Relaxed point defects in Bi2Ge3O9 (P63/m)

Each is one defect in a periodic cell, named by the atoms that it adds and removes. Nearby atoms may have rearranged, and its site needn't be the most stable one. Unless it was free, the lattice is the bulk crystal's, which may come from another functional.

Nb in place of one Ge atom (Bi12Ge17NbO54, charge +1), loosely relaxed in r2SCAN:
84
Lattice="0 0 9.9035 10.5022 6.0635 0 0 12.1269 0" pbc="T T T"
Bi 10.491 10.08 0.241
Bi 3.517 10.037 0.333
Bi 7.069 16.183 0.316
O 2.641 3.799 0.709
O 6.133 6.445 0.996
O 1.794 8.03 1.002
O 8.614 8.174 0.992
O 2.812 12.928 1.019
O 9.583 15.617 1.033
O 5.932 9.41 1.087
O 9.859 12.541 1.082
O 5.157 14.468 1.102
O 5.326 11.751 2.298
O 7.499 13.766 2.261
Ge 3.07 4.173 2.37
O 8.128 10.887 2.441
Ge 5.741 13.469 2.422
O 0.255 1.851 2.534
O 8.759 5.68 2.537
Ge 5.268 6.477 2.524
Ge 2.179 7.255 2.536
Ge 9.023 7.435 2.514
Ge 6.44 10.351 2.48
O 1.053 11.189 2.458
Ge 8.778 12.559 2.459
Ge 9.963 16.47 2.51
O 3.932 7.628 2.583
Nb 1.869 12.947 2.592
O 4.699 4.777 2.685
O 1.915 5.496 2.782
O 2.733 2.741 3.366
O 6.275 6.573 3.949
O 1.625 8.213 3.895
O 8.591 8.292 3.974
O 5.965 9.641 4.016
O 9.617 12.576 4
O 9.531 15.642 3.992
O 2.846 12.405 4.125
O 5.464 14.054 4.062
Bi 7.031 4.084 4.671
Bi 3.487 10.062 4.691
Bi 10.377 10.127 4.65
Bi 6.905 8.137 5.304
Bi 3.746 13.983 5.315
Bi 10.462 14.136 5.265
O 0.992 2.591 5.839
O 5.227 3.938 5.903
O 0.8 5.577 5.906
O 7.702 5.621 6.017
O 4.457 8.668 6.018
O 1.777 9.921 6.016
O 8.743 9.981 5.998
O 4.294 11.668 6.004
O 7.961 14.788 6.011
Ge 0.547 1.781 7.334
Ge 4.805 4.751 7.397
Ge 1.684 5.566 7.415
Ge 8.727 5.635 7.439
O 5.147 6.479 7.443
O 9.362 7.306 7.364
O 1.684 12.517 7.365
O 8.625 12.539 7.399
O 10.026 16.562 7.449
O 3.041 4.42 7.496
O 2.285 7.259 7.458
Ge 3.953 7.818 7.461
O 6.518 10.469 7.475
Ge 1.292 10.789 7.461
Ge 8.278 10.811 7.47
Ge 5.214 11.653 7.502
O 5.8 13.359 7.459
Ge 7.492 13.926 7.457
O 1.01 2.632 8.8
O 5.354 3.9 8.835
O 0.647 5.583 8.824
O 7.806 5.643 8.935
O 1.756 9.981 8.949
O 8.723 9.977 8.936
O 4.425 8.613 8.95
O 4.262 11.623 8.961
O 7.982 14.687 8.954
Bi 3.614 2.25 9.459
Bi 6.91 8.02 9.612
Bi 0.034 8.059 9.648

Nb in place of one Ge atom (Bi12Ge17NbO54, charge -1), loosely relaxed in r2SCAN:
84
Lattice="0 0 9.9035 10.5022 6.0635 0 0 12.1269 0" pbc="T T T"
Bi 0.01 4.004 0.33
Bi 3.481 10.08 0.288
Bi 7.039 16.156 0.348
O 2.748 3.804 0.723
O 6.153 6.449 0.996
O 1.729 8.139 0.995
O 6.001 9.49 1.018
O 9.703 12.557 1.004
O 2.653 12.806 0.96
O 5.234 14.243 0.995
O 9.5 15.496 1.021
O 8.764 8.125 1.064
O 1.268 2.744 2.477
Ge 2.822 4.155 2.485
O 4.561 4.74 2.501
O 8.606 5.512 2.451
O 1.711 5.591 2.491
Ge 5.218 6.383 2.487
Ge 9.4 7.195 2.478
Ge 2.164 7.302 2.48
O 3.929 7.609 2.521
Ge 6.461 10.324 2.485
O 8.137 10.884 2.475
O 1.01 11.035 2.469
O 5.299 11.702 2.491
Ge 8.762 12.561 2.481
Nb 1.582 12.971 2.483
Ge 5.669 13.438 2.486
O 7.441 13.739 2.499
Ge 9.898 16.389 2.482
O 8.777 8.103 3.91
O 1.671 8.189 3.915
O 6.187 6.447 3.957
O 6.014 9.497 3.962
O 9.695 12.566 3.962
O 2.61 12.813 4.033
O 5.204 14.252 3.963
O 9.491 15.557 3.977
O 2.726 3.8 4.248
Bi 0.04 4.05 4.641
Bi 7.009 16.146 4.615
Bi 3.525 10.036 4.673
Bi 7.073 8.011 5.187
Bi 10.478 14.116 5.259
Bi 3.536 2.19 5.362
O 0.788 5.63 5.946
O 4.443 8.572 5.92
O 0.998 2.645 6.011
O 5.295 3.915 5.979
O 7.736 5.555 5.974
O 1.808 9.899 5.998
O 8.793 9.959 5.965
O 4.266 11.588 5.957
O 7.942 14.682 5.953
Ge 0.499 1.752 7.432
Ge 4.824 4.752 7.442
Ge 1.707 5.581 7.433
Ge 8.715 5.569 7.425
O 9.323 7.256 7.384
Ge 3.997 7.826 7.438
O 6.52 10.454 7.441
Ge 1.292 10.769 7.424
Ge 8.289 10.75 7.442
Ge 5.193 11.623 7.439
O 1.638 12.499 7.366
O 5.804 13.314 7.448
Ge 7.485 13.874 7.437
O 10.028 16.514 7.367
O 3.054 4.419 7.457
O 5.176 6.477 7.492
O 2.328 7.26 7.504
O 8.629 12.491 7.453
O 0.962 2.529 8.933
O 5.339 3.891 8.873
O 0.699 5.554 8.857
O 7.825 5.571 8.935
O 4.441 8.702 8.879
O 8.762 9.925 8.914
O 1.712 9.999 8.94
O 4.228 11.626 8.899
O 7.973 14.712 8.895
Bi 3.557 2.186 9.519
Bi 10.491 14.097 9.605
Bi 7.059 8.023 9.684

Nb in place of one Ge atom (Bi12Ge17NbO54, atomic moments summing to 0.9 μB), loosely relaxed in r2SCAN:
84
Lattice="0 0 9.9035 10.5022 6.0635 0 0 12.1269 0" pbc="T T T"
Bi 0.015 4.006 0.269
Bi 3.495 10.083 0.334
Bi 7.075 16.197 0.337
O 2.65 3.794 0.71
O 2.81 12.846 0.907
O 6.092 6.449 0.978
O 1.812 8.018 0.985
O 8.555 8.186 1.028
O 5.898 9.428 1.081
O 9.879 12.545 1.098
O 5.141 14.482 1.114
O 9.588 15.604 1.06
O 7.497 13.765 2.237
O 5.325 11.768 2.284
Ge 3.072 4.167 2.377
O 8.12 10.891 2.407
Ge 5.736 13.484 2.431
O 0.245 1.865 2.532
O 8.732 5.665 2.526
Ge 5.26 6.48 2.525
Ge 2.173 7.254 2.53
Ge 9.047 7.424 2.527
Ge 6.432 10.363 2.467
Ge 8.774 12.56 2.457
Nb 1.932 12.976 2.536
Ge 10.003 16.497 2.526
O 3.924 7.628 2.599
O 1.112 11.109 2.557
O 4.7 4.781 2.695
O 1.911 5.495 2.769
O 2.742 2.759 3.388
O 6.278 6.595 3.939
O 1.595 8.197 3.884
O 8.578 8.299 3.983
O 5.958 9.665 4.008
O 9.584 12.564 4.014
O 9.497 15.629 3.984
O 5.486 14.057 4.079
O 2.856 12.39 4.163
Bi 3.431 10.141 4.643
Bi 10.387 10.093 4.64
Bi 7.039 4.088 4.663
Bi 6.89 8.163 5.304
Bi 3.732 13.931 5.325
Bi 10.441 14.144 5.261
O 1.001 2.595 5.851
O 5.242 3.969 5.904
O 0.802 5.562 5.907
O 7.706 5.634 6.014
O 4.43 8.701 5.998
O 1.76 9.922 6.011
O 8.761 9.98 6.007
O 4.326 11.664 6.01
O 7.963 14.792 6.024
Ge 0.556 1.782 7.34
Ge 4.815 4.769 7.401
Ge 1.689 5.574 7.416
Ge 8.722 5.652 7.439
O 9.368 7.317 7.376
Ge 3.946 7.85 7.446
O 1.685 12.513 7.364
O 8.644 12.54 7.417
O 10.012 16.57 7.441
O 3.052 4.438 7.502
O 5.138 6.504 7.45
O 2.28 7.27 7.455
O 6.549 10.46 7.49
Ge 1.278 10.79 7.454
Ge 8.309 10.807 7.482
Ge 5.24 11.637 7.504
O 5.828 13.345 7.481
Ge 7.508 13.926 7.471
O 1.019 2.62 8.813
O 5.381 3.915 8.831
O 0.66 5.569 8.832
O 7.811 5.653 8.941
O 4.406 8.651 8.938
O 1.734 9.992 8.949
O 8.749 9.977 8.951
O 4.278 11.623 8.951
O 7.991 14.696 8.967
Bi 3.598 2.219 9.451
Bi 6.893 8.032 9.615
Bi 0.035 8.076 9.655

Nb in place of one Ge atom (Bi12Ge17NbO54, charge +1), loosely relaxed in HSE06:
84
Lattice="0 0 9.9035 10.5022 6.0635 0 0 12.1269 0" pbc="T T T"
Bi 10.495 10.085 0.213
Bi 3.514 10.047 0.299
Bi 7.066 16.187 0.289
O 2.649 3.779 0.723
O 6.125 6.447 1.005
O 1.79 8.015 1.013
O 8.605 8.168 1.002
O 2.793 12.926 1.044
O 9.599 15.617 1.049
O 5.934 9.419 1.087
O 9.846 12.546 1.086
O 5.157 14.451 1.102
O 5.33 11.757 2.295
O 7.5 13.753 2.267
Ge 3.064 4.17 2.375
O 8.112 10.892 2.441
Ge 5.751 13.466 2.418
O 0.269 1.825 2.527
O 8.782 5.69 2.529
Ge 5.263 6.458 2.526
Ge 2.187 7.248 2.539
Ge 9.035 7.437 2.511
Ge 6.432 10.357 2.475
O 1.061 11.203 2.468
Ge 8.773 12.548 2.459
Ge 9.975 16.483 2.512
O 3.933 7.603 2.587
Nb 1.865 12.941 2.596
O 4.688 4.768 2.686
O 1.921 5.494 2.773
O 2.718 2.738 3.362
O 6.272 6.574 3.941
O 1.623 8.197 3.889
O 8.593 8.28 3.966
O 5.969 9.64 4.004
O 9.607 12.583 3.994
O 5.448 14.051 4.047
O 9.547 15.652 3.986
O 2.829 12.418 4.114
Bi 7.039 4.086 4.702
Bi 3.484 10.08 4.716
Bi 10.382 10.121 4.683
Bi 10.46 14.137 5.233
Bi 6.903 8.139 5.271
Bi 3.743 13.982 5.289
O 0.981 2.591 5.852
O 5.232 3.943 5.907
O 0.805 5.57 5.911
O 7.717 5.617 6.023
O 4.452 8.675 6.021
O 1.782 9.939 6.022
O 8.749 9.987 6.009
O 4.296 11.679 6.006
O 7.954 14.783 6.02
Ge 0.552 1.776 7.343
Ge 4.796 4.748 7.394
Ge 1.692 5.576 7.411
Ge 8.733 5.646 7.442
O 5.137 6.471 7.436
O 2.3 7.256 7.444
O 9.374 7.303 7.379
O 1.676 12.514 7.379
O 8.618 12.533 7.411
O 10.025 16.578 7.442
O 3.039 4.429 7.482
Ge 3.962 7.813 7.454
O 6.516 10.486 7.465
Ge 1.282 10.793 7.461
Ge 8.269 10.812 7.47
Ge 5.218 11.665 7.496
O 5.812 13.359 7.458
Ge 7.498 13.918 7.46
O 1 2.625 8.806
O 5.346 3.904 8.83
O 0.665 5.579 8.819
O 7.807 5.634 8.927
O 4.419 8.619 8.935
O 1.757 9.993 8.943
O 8.73 9.987 8.928
O 4.266 11.624 8.95
O 7.974 14.693 8.948
Bi 3.616 2.246 9.489
Bi 6.902 8.021 9.644
Bi 0.036 8.058 9.681

Nb in place of one Ge atom (Bi12Ge17NbO54, atomic moments summing to 0.9 μB), loosely relaxed in HSE06:
84
Lattice="0 0 9.9035 10.5022 6.0635 0 0 12.1269 0" pbc="T T T"
Bi 0.016 4.02 0.235
Bi 3.494 10.091 0.302
Bi 7.07 16.197 0.304
O 2.646 3.749 0.735
O 2.752 12.84 0.887
O 6.09 6.447 0.989
O 1.801 8.001 1.004
O 8.555 8.182 1.039
O 5.909 9.431 1.081
O 9.858 12.558 1.1
O 5.133 14.447 1.102
O 9.611 15.615 1.071
O 7.484 13.752 2.245
O 5.32 11.762 2.284
Ge 3.069 4.157 2.384
O 8.105 10.902 2.41
Ge 5.735 13.472 2.422
O 0.267 1.89 2.536
O 8.809 5.694 2.52
Ge 5.257 6.46 2.527
Ge 2.181 7.242 2.536
Ge 9.081 7.446 2.527
Ge 6.427 10.365 2.463
Ge 8.764 12.558 2.457
Nb 1.931 12.974 2.53
Ge 10.038 16.504 2.526
O 3.925 7.599 2.607
O 1.146 11.1 2.551
O 4.692 4.769 2.687
O 1.918 5.485 2.757
O 2.736 2.749 3.389
O 6.276 6.589 3.93
O 1.591 8.17 3.884
O 8.589 8.287 3.984
O 5.973 9.662 3.997
O 9.566 12.581 4.008
O 9.521 15.635 3.973
O 5.448 14.048 4.054
O 2.81 12.382 4.173
Bi 7.046 4.092 4.699
Bi 3.422 10.148 4.68
Bi 10.389 10.088 4.674
Bi 10.432 14.144 5.231
Bi 6.884 8.162 5.266
Bi 3.712 13.934 5.285
O 0.98 2.59 5.871
O 5.259 3.988 5.911
O 0.81 5.55 5.907
O 7.728 5.628 6.023
O 4.431 8.708 6.006
O 1.763 9.949 6.023
O 8.765 9.987 6.018
O 4.322 11.675 6
O 7.953 14.785 6.028
Ge 0.55 1.778 7.359
Ge 4.812 4.774 7.401
Ge 1.7 5.586 7.405
O 5.133 6.504 7.444
O 2.295 7.269 7.436
O 9.373 7.311 7.404
Ge 3.955 7.851 7.439
O 1.673 12.516 7.389
O 8.634 12.538 7.427
O 10.015 16.586 7.444
O 3.055 4.45 7.487
Ge 8.726 5.657 7.45
O 6.544 10.476 7.47
Ge 1.271 10.798 7.464
Ge 8.297 10.812 7.48
Ge 5.241 11.65 7.485
O 5.835 13.343 7.474
Ge 7.509 13.921 7.472
O 1.006 2.615 8.824
O 5.377 3.929 8.829
O 0.683 5.567 8.822
O 7.818 5.641 8.944
O 4.397 8.654 8.928
O 1.738 10.006 8.95
O 8.754 9.993 8.941
O 4.283 11.621 8.929
O 7.98 14.701 8.959
Bi 3.596 2.21 9.473
Bi 6.89 8.028 9.652
Bi 0.034 8.084 9.692

Nb in place of one Ge atom (Bi12Ge17NbO54, charge -1), loosely relaxed in HSE06:
84
Lattice="0 0 9.9035 10.5022 6.0635 0 0 12.1269 0" pbc="T T T"
Bi 0.007 4.006 0.294
Bi 3.486 10.078 0.261
Bi 7.038 16.154 0.314
O 2.757 3.787 0.733
O 6.152 6.452 1.006
O 1.722 8.133 1.005
O 6.012 9.491 1.026
O 9.7 12.562 1.014
O 2.635 12.815 0.973
O 5.23 14.235 1.004
O 9.512 15.507 1.033
O 8.763 8.118 1.066
O 1.278 2.735 2.474
Ge 2.814 4.157 2.483
O 4.546 4.743 2.495
O 8.624 5.529 2.459
O 1.72 5.593 2.487
Ge 5.211 6.372 2.485
Ge 9.404 7.205 2.479
Ge 2.173 7.297 2.477
O 3.928 7.594 2.509
Ge 6.457 10.329 2.485
O 8.126 10.888 2.477
O 0.999 11.072 2.474
O 5.308 11.707 2.485
Ge 8.758 12.552 2.482
Nb 1.576 12.99 2.485
Ge 5.68 13.435 2.485
O 7.442 13.725 2.492
Ge 9.902 16.408 2.486
O 6.182 6.449 3.945
O 8.771 8.094 3.908
O 1.67 8.178 3.904
O 6.02 9.497 3.952
O 9.692 12.568 3.955
O 2.583 12.825 4.029
O 5.203 14.24 3.954
O 9.504 15.563 3.97
O 2.734 3.782 4.233
Bi 0.039 4.046 4.679
Bi 3.516 10.04 4.7
Bi 7.014 16.149 4.654
Bi 7.065 8.006 5.152
Bi 10.48 14.116 5.225
Bi 3.541 2.187 5.335
O 4.43 8.578 5.925
O 0.991 2.635 6.021
O 5.296 3.92 5.983
O 0.791 5.62 5.952
O 7.745 5.552 5.987
O 1.805 9.913 6.006
O 8.797 9.968 5.971
O 4.272 11.581 5.965
O 7.937 14.685 5.963
Ge 0.504 1.744 7.439
O 3.053 4.43 7.448
Ge 4.815 4.749 7.439
Ge 1.713 5.588 7.431
Ge 8.719 5.576 7.432
O 9.336 7.249 7.399
Ge 4 7.819 7.432
O 6.522 10.463 7.438
Ge 1.283 10.768 7.431
Ge 8.282 10.752 7.44
Ge 5.202 11.629 7.437
O 1.63 12.491 7.385
O 8.619 12.486 7.447
O 5.815 13.309 7.441
Ge 7.49 13.868 7.436
O 10.027 16.526 7.385
O 5.164 6.468 7.478
O 2.336 7.256 7.49
O 0.956 2.53 8.93
O 5.338 3.896 8.864
O 0.711 5.549 8.85
O 7.827 5.565 8.931
O 4.433 8.698 8.868
O 8.767 9.936 8.905
O 1.722 10.003 8.936
O 4.24 11.619 8.892
O 7.964 14.708 8.889
Bi 3.56 2.18 9.546
Bi 10.489 14.101 9.642
Bi 7.056 8.019 9.719

Te in place of one Ge atom (Bi12Ge17O54Te, charge +2), loosely relaxed in r2SCAN:
84
Lattice="0 0 9.9035 10.5022 6.0635 0 0 12.1269 0" pbc="T T T"
Bi 10.477 10.108 0.217
Bi 3.515 10.075 0.308
Bi 7.092 16.195 0.31
O 2.63 3.832 0.668
O 6.08 6.43 0.961
O 1.792 7.997 1.036
O 5.916 9.485 1.028
O 9.795 12.492 1.013
O 2.744 12.871 1.037
O 8.519 8.264 1.105
O 9.637 15.567 1.079
O 5.078 14.49 1.153
O 7.484 13.776 2.231
Ge 3.08 4.175 2.32
O 5.293 11.754 2.329
O 0.295 1.822 2.41
O 8.798 5.666 2.413
O 1.149 11.249 2.413
Ge 8.776 12.575 2.438
Ge 5.734 13.469 2.418
Ge 5.286 6.457 2.526
Ge 8.993 7.409 2.531
Ge 6.43 10.359 2.464
O 8.111 10.912 2.531
Ge 10.041 16.503 2.495
Ge 2.196 7.239 2.569
O 3.951 7.604 2.632
Te 1.874 13.022 2.618
O 4.687 4.762 2.747
O 1.925 5.47 2.797
O 2.702 2.657 3.25
O 6.405 6.574 3.864
O 1.695 8.221 3.939
O 9.688 12.658 3.932
O 5.979 9.561 3.962
O 9.628 15.764 4.029
O 8.75 8.187 4.068
O 5.449 14.039 4.064
O 2.648 12.429 4.173
Bi 7.066 4.087 4.674
Bi 3.472 9.956 4.655
Bi 10.366 10.163 4.657
Bi 6.955 8.129 5.294
Bi 10.472 14.181 5.276
Bi 3.837 13.92 5.406
O 0.993 2.632 5.829
O 5.26 3.895 5.926
O 0.767 5.597 5.927
O 4.299 11.681 5.931
O 7.673 5.613 6.048
O 4.475 8.622 5.978
O 1.833 9.886 6.048
O 8.686 10.02 5.954
O 7.993 14.748 5.968
Ge 0.561 1.795 7.315
O 1.702 12.53 7.325
Ge 4.817 4.745 7.398
Ge 1.695 5.559 7.407
Ge 8.746 5.647 7.438
O 9.374 7.316 7.35
Ge 3.964 7.811 7.448
O 8.601 12.53 7.444
O 5.78 13.371 7.366
Ge 7.489 13.929 7.431
O 10.043 16.575 7.369
O 3.051 4.405 7.471
O 5.159 6.472 7.455
O 2.3 7.249 7.45
O 6.484 10.468 7.482
Ge 1.307 10.801 7.451
Ge 8.246 10.806 7.461
Ge 5.189 11.657 7.463
O 1.029 2.642 8.785
O 0.677 5.597 8.831
O 5.33 3.889 8.854
O 4.432 8.653 8.91
O 8.727 9.942 8.899
O 4.217 11.668 8.913
O 7.97 14.717 8.916
O 7.851 5.649 8.953
O 1.732 10.004 8.959
Bi 3.608 2.288 9.44
Bi 0.064 8.03 9.646
Bi 6.882 8.037 9.617

Te in place of one Ge atom (Bi12Ge17O54Te), loosely relaxed in r2SCAN:
84
Lattice="0 0 9.9035 10.5022 6.0635 0 0 12.1269 0" pbc="T T T"
Bi 0.121 4.02 0.3
Bi 7.063 16.157 0.308
Bi 3.445 10.119 0.351
O 2.641 3.778 0.815
O 5.773 6.417 0.844
O 5.744 9.711 0.817
O 1.966 8.027 0.875
O 9.619 15.613 1.022
O 10.075 12.673 1.237
O 2.619 12.888 1.242
O 5.126 14.349 1.19
O 10.369 7.939 1.536
O 7.547 8.353 1.72
O 7.527 13.733 2.207
Ge 6.631 10.131 2.315
O 8.273 10.86 2.257
O 8.745 5.718 2.357
Ge 8.92 7.499 2.439
Ge 3.088 4.221 2.458
Ge 5.273 6.495 2.533
Ge 2.188 7.304 2.472
O 1.129 11.083 2.478
O 5.515 11.62 2.487
Ge 8.823 12.556 2.454
Ge 5.79 13.349 2.478
Ge 9.964 16.521 2.477
O 3.941 7.65 2.749
O 4.72 4.798 2.792
O 1.929 5.561 2.777
Te 1.591 12.985 2.8
O 2.679 2.899 3.548
O 1.47 8.302 3.708
O 6.427 6.54 3.85
O 6.156 9.496 3.901
O 3.028 12.378 3.958
O 9.464 15.727 3.974
O 8.96 8.072 4.115
O 9.498 12.568 4.08
O 5.517 14.072 4.074
Bi 3.639 10.092 4.622
Bi 10.385 10.147 4.703
Bi 7.029 16.176 4.68
Bi 10.432 14.19 5.2
Bi 7.074 8.068 5.253
Bi 3.77 13.964 5.277
O 0.998 2.67 5.916
O 5.244 3.927 5.947
O 0.775 5.626 5.916
O 1.893 9.953 5.942
O 4.579 8.63 5.961
O 8.716 10.001 6.036
O 4.401 11.627 5.985
O 7.981 14.702 5.992
O 7.69 5.592 6.055
O 2.315 7.304 7.342
O 1.703 12.53 7.316
O 10.059 16.566 7.309
Ge 0.568 1.795 7.372
Ge 4.806 4.724 7.449
Ge 1.706 5.615 7.398
O 9.391 7.292 7.389
Ge 3.99 7.83 7.396
Ge 1.328 10.793 7.372
O 3.039 4.451 7.473
Ge 8.748 5.624 7.457
O 5.152 6.464 7.541
Ge 5.223 11.646 7.543
O 8.632 12.482 7.544
O 5.828 13.336 7.49
Ge 7.521 13.884 7.47
Ge 8.292 10.747 7.577
O 6.52 10.449 7.656
O 1.083 2.635 8.827
O 0.719 5.637 8.836
O 5.333 3.839 8.871
O 4.391 8.679 8.888
O 1.729 9.999 8.886
O 4.162 11.701 8.936
O 8.012 14.723 8.925
O 7.851 5.607 8.966
O 8.812 9.865 8.994
Bi 3.525 2.113 9.64
Bi 0.102 8.083 9.638
Bi 6.613 8.067 9.614

Te in place of one Ge atom (Bi12Ge17O54Te, charge +1, atomic moments summing to 0.8 μB), loosely relaxed in r2SCAN:
84
Lattice="0 0 9.9035 10.5022 6.0635 0 0 12.1269 0" pbc="T T T"
Bi 0.104 4.099 0.257
Bi 3.488 10.135 0.326
Bi 7.065 16.162 0.301
O 2.639 3.817 0.767
O 5.801 6.414 0.857
O 1.973 8.015 0.895
O 5.755 9.618 0.864
O 10.015 12.61 1.128
O 9.669 15.571 1.053
O 2.628 12.901 1.164
O 5.095 14.394 1.199
O 7.734 8.394 1.648
O 0.013 1.827 1.865
O 7.526 13.757 2.19
O 8.749 5.687 2.278
Ge 6.638 10.153 2.322
O 8.273 10.88 2.318
Ge 3.075 4.227 2.419
O 5.504 11.634 2.39
Ge 8.829 12.578 2.422
Ge 5.791 13.361 2.445
Ge 5.281 6.486 2.538
Ge 2.21 7.31 2.496
O 1.109 11.178 2.523
Ge 9.98 16.517 2.484
Ge 8.886 7.433 2.558
Te 1.667 13.047 2.726
O 4.697 4.8 2.823
O 1.921 5.562 2.777
O 3.958 7.642 2.784
O 2.64 2.83 3.439
O 1.527 8.339 3.736
O 6.53 6.587 3.764
O 6.165 9.499 3.893
O 2.971 12.394 3.968
O 9.565 12.621 4.017
O 9.492 15.767 4
O 5.515 14.039 4.065
O 8.953 8.022 4.209
Bi 3.585 10.035 4.617
Bi 10.356 10.159 4.694
Bi 7.049 16.165 4.68
Bi 10.45 14.206 5.214
Bi 7.038 8.085 5.288
Bi 3.813 13.933 5.308
O 0.983 2.695 5.91
O 5.252 3.908 5.94
O 0.753 5.628 5.913
O 4.539 8.588 5.92
O 1.882 9.934 5.962
O 8.673 10.011 6.004
O 4.359 11.632 5.969
O 8.003 14.708 5.976
O 7.661 5.585 6.067
O 1.701 12.544 7.285
O 10.058 16.575 7.313
Ge 0.559 1.805 7.361
O 3.046 4.436 7.45
Ge 4.814 4.729 7.43
Ge 1.714 5.599 7.371
O 2.307 7.294 7.355
O 9.38 7.3 7.383
Ge 3.979 7.83 7.396
Ge 1.324 10.809 7.378
O 5.82 13.353 7.405
Ge 8.744 5.631 7.451
O 5.148 6.468 7.538
Ge 8.271 10.766 7.545
Ge 5.215 11.659 7.514
O 8.627 12.495 7.522
Ge 7.521 13.897 7.452
O 6.503 10.457 7.619
O 1.054 2.622 8.839
O 0.741 5.636 8.826
O 5.327 3.853 8.866
O 4.415 8.715 8.851
O 1.74 10.022 8.893
O 4.196 11.735 8.936
O 8.002 14.732 8.911
O 7.856 5.619 8.97
O 8.809 9.904 8.966
Bi 3.556 2.18 9.576
Bi 6.66 8.035 9.611
Bi 0.138 8.088 9.623

Te in place of one Ge atom (Bi12Ge17O54Te, charge +2), loosely relaxed in HSE06:
84
Lattice="0 0 9.9035 10.5022 6.0635 0 0 12.1269 0" pbc="T T T"
Bi 10.483 10.108 0.183
Bi 3.52 10.077 0.271
Bi 7.083 16.2 0.28
O 2.652 3.821 0.669
O 6.07 6.426 0.966
O 1.799 7.976 1.044
O 5.92 9.481 1.032
O 9.787 12.508 1.018
O 8.517 8.247 1.106
O 2.742 12.897 1.058
O 5.095 14.458 1.14
O 9.671 15.582 1.095
Ge 3.069 4.177 2.319
O 5.298 11.752 2.329
O 7.481 13.765 2.252
O 0.297 1.831 2.444
O 8.811 5.678 2.431
O 1.141 11.291 2.448
Ge 8.769 12.567 2.435
Ge 5.741 13.457 2.417
Ge 5.281 6.43 2.528
Ge 9.002 7.413 2.53
Ge 6.426 10.36 2.457
O 8.098 10.917 2.503
Ge 10.047 16.52 2.505
Ge 2.211 7.23 2.571
O 3.957 7.574 2.645
Te 1.878 13.046 2.632
O 4.678 4.742 2.733
O 1.925 5.468 2.786
O 2.674 2.668 3.244
O 6.384 6.562 3.868
O 1.698 8.21 3.928
O 5.987 9.561 3.95
O 9.672 12.665 3.924
O 9.65 15.771 4.029
O 8.735 8.179 4.061
O 5.42 14.028 4.052
O 2.653 12.454 4.176
Bi 7.069 4.082 4.703
Bi 3.466 9.969 4.675
Bi 10.366 10.153 4.689
Bi 10.474 14.179 5.241
Bi 6.946 8.122 5.262
Bi 3.838 13.905 5.407
O 0.973 2.631 5.845
O 5.258 3.897 5.924
O 0.775 5.592 5.922
O 4.301 11.701 5.944
O 7.693 5.602 6.049
O 4.467 8.631 5.978
O 1.833 9.909 6.047
O 8.692 10.019 5.963
O 7.984 14.745 5.979
Ge 0.556 1.787 7.324
O 1.688 12.526 7.336
O 3.039 4.415 7.443
Ge 4.796 4.741 7.387
Ge 1.699 5.577 7.398
Ge 8.751 5.647 7.441
O 5.149 6.459 7.437
O 2.315 7.25 7.431
O 9.379 7.306 7.363
Ge 3.974 7.805 7.438
O 8.597 12.524 7.441
O 5.793 13.375 7.384
Ge 7.499 13.919 7.436
O 10.043 16.581 7.387
O 6.485 10.484 7.463
Ge 1.297 10.805 7.451
Ge 8.24 10.805 7.455
Ge 5.203 11.673 7.465
O 1.009 2.629 8.792
O 5.313 3.894 8.844
O 0.69 5.597 8.82
O 7.845 5.633 8.941
O 4.436 8.656 8.889
O 1.747 10.015 8.948
O 8.735 9.952 8.885
O 4.234 11.665 8.907
O 7.959 14.723 8.91
Bi 3.625 2.286 9.466
Bi 6.876 8.033 9.646
Bi 0.071 8.035 9.685

Te in place of one Ge atom (Bi12Ge17O54Te, charge +1, atomic moments summing to 0.8 μB), loosely relaxed in HSE06:
84
Lattice="0 0 9.9035 10.5022 6.0635 0 0 12.1269 0" pbc="T T T"
Bi 0.094 4.113 0.22
Bi 3.511 10.107 0.299
Bi 7.04 16.153 0.269
O 2.652 3.809 0.759
O 5.835 6.432 0.893
O 1.942 8.018 0.923
O 5.789 9.62 0.877
O 9.962 12.623 1.097
O 5.132 14.342 1.138
O 9.693 15.58 1.063
O 2.632 12.921 1.185
O 7.821 8.387 1.593
O 0.057 1.784 1.863
O 7.521 13.76 2.228
O 8.736 5.684 2.305
Ge 6.62 10.202 2.335
O 8.249 10.9 2.306
Ge 3.034 4.23 2.41
O 5.497 11.65 2.43
Ge 8.821 12.583 2.415
Ge 5.791 13.374 2.441
Ge 5.26 6.455 2.549
Ge 2.206 7.312 2.51
Ge 8.924 7.427 2.527
O 1.081 11.202 2.537
Ge 9.968 16.525 2.489
O 1.896 5.568 2.746
Te 1.66 13.047 2.728
O 4.663 4.776 2.778
O 3.948 7.61 2.773
O 2.586 2.845 3.434
O 6.44 6.541 3.833
O 1.528 8.31 3.763
O 6.19 9.472 3.87
O 2.97 12.406 3.975
O 9.564 12.639 3.997
O 5.464 14.066 4.032
O 9.5 15.761 3.996
O 8.942 8.009 4.175
Bi 3.578 10.066 4.666
Bi 10.377 10.14 4.725
Bi 7.05 16.181 4.701
Bi 10.432 14.198 5.194
Bi 7.048 8.069 5.255
Bi 3.799 13.94 5.298
O 0.966 2.658 5.909
O 5.264 3.909 5.943
O 0.774 5.621 5.907
O 4.542 8.656 5.974
O 1.88 9.982 5.962
O 8.706 10.002 6.014
O 4.371 11.674 5.97
O 7.989 14.72 5.989
O 7.712 5.582 6.052
O 1.69 12.541 7.326
O 10.066 16.58 7.346
Ge 0.553 1.796 7.374
O 3.033 4.446 7.421
Ge 4.794 4.723 7.415
Ge 1.72 5.621 7.368
O 2.337 7.294 7.368
O 9.386 7.289 7.427
Ge 4.006 7.82 7.405
Ge 1.324 10.811 7.397
O 5.837 13.357 7.45
Ge 8.752 5.626 7.458
O 5.152 6.45 7.474
Ge 8.272 10.774 7.527
Ge 5.23 11.675 7.511
O 8.627 12.497 7.482
Ge 7.529 13.895 7.455
O 6.511 10.478 7.584
O 1.029 2.64 8.83
O 0.747 5.643 8.814
O 5.305 3.867 8.858
O 4.433 8.654 8.888
O 1.774 10.004 8.88
O 4.211 11.688 8.923
O 7.993 14.725 8.913
O 7.848 5.588 8.957
O 8.81 9.939 8.954
Bi 3.545 2.171 9.593
Bi 6.691 8.033 9.647
Bi 0.137 8.103 9.642
